Relaxed structures: Fm-3m ZrN(100) on I4/mcm BaTe2(112)

6 cells of ZrN(100) on 1 of BaTe2(112), with [011] along [11-1]; the film is strained by +4.9% and +4.7% in the plane and −1.6% along its normal. The learned potential PET-MAD placed the film on the substrate, for up to three pairs of terminations. DFT then relaxed up to 6 Å on each side of the interface, with the rest of the substrate held and the rest of the film rigid, and the same atoms of each slab alone.

The interface (14 Ba, 36 N, 28 Te and 36 Zr atoms), relaxed in r2SCAN+rVV10:
114
Lattice="6.7786 0 0 0 10.1912 0 0 0 50.4" pbc="T T F"
Te 5.68 7.645 7.498
Te 4.517 1.152 8.422
Te 4.516 3.946 8.422
Ba 1.087 5.148 8.566
Ba 1.089 10.141 8.569
Te 3.592 7.648 9.324
Te 1.753 2.55 10.874
Ba 4.125 0.016 11.814
Ba 4.123 5.083 11.813
Te 0.747 6.253 11.839
Te 0.749 9.028 11.84
Te 6.461 2.548 12.746
Te 4.729 7.643 14.265
Ba 0.291 0 15.186
Te 3.68 1.152 15.186
Te 3.68 3.944 15.186
Ba 0.291 5.096 15.186
Te 2.631 7.643 16.107
Te 0.899 2.548 17.626
Ba 3.239 0 18.547
Ba 3.239 5.096 18.547
Te 6.628 6.247 18.547
Te 6.628 9.04 18.547
Te 5.579 2.548 19.467
Te 3.847 7.643 20.986
Ba 6.187 0 21.907
Te 2.798 1.152 21.907
Te 2.798 3.944 21.907
Ba 6.187 5.096 21.907
Te 1.748 7.643 22.828
Te 0.017 2.548 24.347
Te 5.637 6.247 25.131
Te 5.637 9.036 25.131
Ba 2.285 5.214 25.356
Ba 2.285 10.073 25.352
Te 4.556 2.546 26.043
Ba 5.494 0.175 28.457
Ba 5.494 4.911 28.459
Te 0.563 7.639 28.514
Te 3.656 7.638 28.463
Te 2.069 1.11 28.788
Te 2.069 3.971 28.788
N 5.479 2.541 31.491
N 5.481 5.888 31.514
Zr 0.412 7.637 31.534
Zr 3.772 7.636 31.534
N 5.482 9.385 31.514
N 2.099 5.943 31.637
N 2.098 9.33 31.637
Zr 0.461 0.864 31.659
Zr 3.726 0.867 31.66
N 2.099 2.541 31.705
Zr 0.461 4.217 31.659
Zr 3.727 4.215 31.66
N 0.391 7.637 33.749
N 3.797 7.637 33.744
N 0.394 0.825 33.786
N 3.794 0.826 33.785
Zr 5.486 2.541 33.813
N 0.394 4.257 33.786
N 3.794 4.256 33.784
Zr 2.091 5.993 33.825
Zr 5.486 5.964 33.79
Zr 2.091 9.28 33.825
Zr 5.486 9.309 33.791
Zr 2.088 2.541 33.863
Zr 0.399 0.842 36.063
Zr 3.789 0.842 36.063
N 2.094 2.541 36.063
N 5.483 2.541 36.063
Zr 0.399 4.239 36.063
Zr 3.789 4.239 36.063
N 2.094 5.938 36.063
N 5.483 5.938 36.063
Zr 0.399 7.637 36.063
Zr 3.789 7.637 36.063
N 2.094 9.335 36.063
N 5.483 9.335 36.063
N 0.399 0.842 38.316
N 3.789 0.842 38.316
Zr 2.094 2.541 38.316
Zr 5.483 2.541 38.316
N 0.399 4.239 38.316
N 3.789 4.239 38.316
Zr 2.094 5.938 38.316
Zr 5.483 5.938 38.316
N 0.399 7.637 38.316
N 3.789 7.637 38.316
Zr 2.094 9.335 38.316
Zr 5.483 9.335 38.316
Zr 0.399 0.841 40.56
Zr 3.788 0.841 40.56
N 2.096 2.54 40.599
N 5.485 2.54 40.599
Zr 0.399 4.238 40.56
Zr 3.788 4.238 40.56
N 2.096 5.937 40.599
N 5.485 5.937 40.599
Zr 0.399 7.635 40.56
Zr 3.788 7.635 40.56
N 2.096 9.334 40.599
N 5.485 9.334 40.599
Zr 2.094 2.54 42.709
Zr 5.484 2.54 42.709
Zr 2.094 5.937 42.709
Zr 5.484 5.937 42.709
Zr 2.094 9.334 42.709
Zr 5.484 9.334 42.709
N 0.404 0.842 42.868
N 3.793 0.842 42.868
N 0.404 4.239 42.868
N 3.793 4.239 42.868
N 0.404 7.636 42.868
N 3.793 7.636 42.868

The strained slab of Fm-3m ZrN(100) alone (36 N and 36 Zr atoms), relaxed in r2SCAN+rVV10:
72
Lattice="6.7786 0 0 0 10.1912 0 0 0 25.6" pbc="T T F"
N 2.1 2.541 7.151
N 5.489 2.541 7.151
N 2.1 5.939 7.151
N 5.489 5.939 7.151
N 2.1 9.336 7.151
N 5.489 9.336 7.151
Zr 0.404 0.843 7.292
Zr 3.793 0.843 7.292
Zr 0.404 4.24 7.292
Zr 3.793 4.24 7.292
Zr 0.404 7.637 7.292
Zr 3.793 7.637 7.292
N 0.404 0.843 9.396
N 3.794 0.843 9.396
Zr 2.098 2.541 9.439
Zr 5.488 2.541 9.439
N 0.404 4.24 9.396
N 3.794 4.24 9.396
Zr 2.098 5.939 9.439
Zr 5.488 5.939 9.439
N 0.404 7.637 9.396
N 3.794 7.637 9.396
Zr 2.098 9.335 9.439
Zr 5.488 9.335 9.439
Zr 0.404 0.843 11.673
Zr 3.793 0.843 11.673
N 2.099 2.542 11.673
N 5.488 2.542 11.673
Zr 0.404 4.24 11.673
Zr 3.793 4.24 11.673
N 2.099 5.939 11.673
N 5.488 5.939 11.673
Zr 0.404 7.637 11.673
Zr 3.793 7.637 11.673
N 2.099 9.336 11.673
N 5.488 9.336 11.673
N 0.404 0.843 13.926
N 3.793 0.843 13.926
Zr 2.099 2.542 13.926
Zr 5.488 2.542 13.926
N 0.404 4.24 13.926
N 3.793 4.24 13.926
Zr 2.099 5.939 13.926
Zr 5.488 5.939 13.926
N 0.404 7.637 13.926
N 3.793 7.637 13.926
Zr 2.099 9.336 13.926
Zr 5.488 9.336 13.926
Zr 0.403 0.842 16.17
Zr 3.793 0.842 16.17
N 2.101 2.541 16.209
N 5.49 2.541 16.209
Zr 0.403 4.239 16.17
Zr 3.793 4.239 16.17
N 2.101 5.938 16.209
N 5.49 5.938 16.209
Zr 0.403 7.636 16.17
Zr 3.793 7.636 16.17
N 2.101 9.335 16.209
N 5.49 9.335 16.209
Zr 2.099 2.541 18.319
Zr 5.488 2.541 18.319
Zr 2.099 5.938 18.319
Zr 5.488 5.938 18.319
Zr 2.099 9.335 18.319
Zr 5.488 9.335 18.319
N 0.408 0.843 18.478
N 3.798 0.843 18.478
N 0.408 4.24 18.478
N 3.798 4.24 18.478
N 0.408 7.637 18.478
N 3.798 7.637 18.478
